Relaxed surfaces of PrCo2B2 (I4/mmm)

Miller indices refer to the conventional cell with roughly a = 3.6 Å, c = 10.1 Å. A slab's termination, or an adsorbate's site, needn't be the most stable one. Unless it was free, the lattice is the bulk crystal's, which may come from another functional.

A (001) slab (8 B, 8 Co and 4 Pr atoms), relaxed in RPBE:
20
Lattice="5.1078 0 0 0 5.1078 0 0 0 25.7487" pbc="T T F"
Pr 0 0 8.106
B 2.554 0 9.471
B 0 2.554 9.471
Co 1.296 1.296 10.323
Co 3.812 1.296 10.323
Co 1.296 3.812 10.323
Co 3.812 3.812 10.323
B 0 0 11.161
B 2.554 2.554 11.251
Pr 2.554 0 12.874
Pr 0 2.554 12.874
B 0 0 14.497
B 2.554 2.554 14.588
Co 1.258 1.258 15.426
Co 3.85 1.258 15.426
Co 1.258 3.85 15.426
Co 3.85 3.85 15.426
B 2.554 0 16.278
B 0 2.554 16.278
Pr 2.554 2.554 17.642

A (001) slab with C added as an adsorbate (8 B, 1 C, 8 Co and 4 Pr atoms), relaxed in RPBE with the first 13 atoms held:
21
Lattice="5.1078 0 0 0 5.1078 0 0 0 25.7487" pbc="T T F"
Pr 0 0 6.856
B 2.554 0 8.221
B 0 2.554 8.221
Co 1.296 1.296 9.073
Co 3.812 1.296 9.073
Co 1.296 3.812 9.073
Co 3.812 3.812 9.073
B 0 0 9.911
B 2.554 2.554 10.001
Pr 2.554 0 11.624
Pr 0 2.554 11.624
B 0 0 13.247
B 2.554 2.554 13.338
Co 1.271 3.856 14.12
Co 3.837 3.856 14.12
Co 1.245 1.271 14.224
Co 3.863 1.271 14.224
B 2.554 5.075 14.896
B 0 2.721 15.128
C 0 1.665 16.171
Pr 2.554 2.382 16.512

A (001) slab with C added as an adsorbate (8 B, 1 C, 8 Co and 4 Pr atoms), relaxed in RPBE with the first 13 atoms held:
21
Lattice="5.1078 0 0 0 5.1078 0 0 0 25.7487" pbc="T T F"
Pr 0 0 6.856
B 2.554 0 8.221
B 0 2.554 8.221
Co 1.296 1.296 9.073
Co 3.812 1.296 9.073
Co 1.296 3.812 9.073
Co 3.812 3.812 9.073
B 0 0 9.911
B 2.554 2.554 10.001
Pr 2.554 0 11.624
Pr 0 2.554 11.624
B 0 0 13.247
B 2.554 2.554 13.338
Co 1.258 1.27 14.127
Co 3.85 1.27 14.127
Co 1.258 3.838 14.127
Co 3.85 3.838 14.127
B 2.554 0 14.835
B 0 2.554 15.191
Pr 2.554 2.554 16.569
C 0 2.554 16.673

A (001) slab with CH3 added as an adsorbate (8 B, 1 C, 8 Co, 3 H and 4 Pr atoms), relaxed in RPBE with the first 13 atoms held:
24
Lattice="5.1078 0 0 0 5.1078 0 0 0 25.7487" pbc="T T F"
Pr 0 0 6.856
B 2.554 0 8.221
B 0 2.554 8.221
Co 1.296 1.296 9.073
Co 3.812 1.296 9.073
Co 1.296 3.812 9.073
Co 3.812 3.812 9.073
B 0 0 9.911
B 2.554 2.554 10.001
Pr 2.554 0 11.624
Pr 0 2.554 11.624
B 0 0 13.247
B 2.554 2.554 13.338
Co 1.273 1.253 14.164
Co 3.837 1.252 14.164
Co 1.273 3.855 14.164
Co 3.837 3.856 14.164
B 0.001 2.554 14.848
B 2.557 0 15.046
Pr 2.466 2.554 16.609
H 4.847 1.636 17.707
H 4.847 3.472 17.707
C 0.253 2.554 18.057
H 0.263 2.554 19.159

A (001) slab with CH3 added as an adsorbate (8 B, 1 C, 8 Co, 3 H and 4 Pr atoms), relaxed in RPBE with the first 13 atoms held:
24
Lattice="5.1078 0 0 0 5.1078 0 0 0 25.7487" pbc="T T F"
Pr 0 0 6.856
B 2.554 0 8.221
B 0 2.554 8.221
Co 1.296 1.296 9.073
Co 3.812 1.296 9.073
Co 1.296 3.812 9.073
Co 3.812 3.812 9.073
B 0 0 9.911
B 2.554 2.554 10.001
Pr 2.554 0 11.624
Pr 0 2.554 11.624
B 0 0 13.247
B 2.554 2.554 13.338
Co 1.261 1.26 14.155
Co 3.849 1.26 14.154
Co 1.261 3.848 14.154
Co 3.849 3.848 14.154
B 2.555 0.001 14.96
B 0.001 2.554 14.96
Pr 2.54 2.55 16.573
C 2.336 2.497 19.061
H 1.807 1.599 19.436
H 1.789 3.37 19.468
H 3.327 2.498 19.556
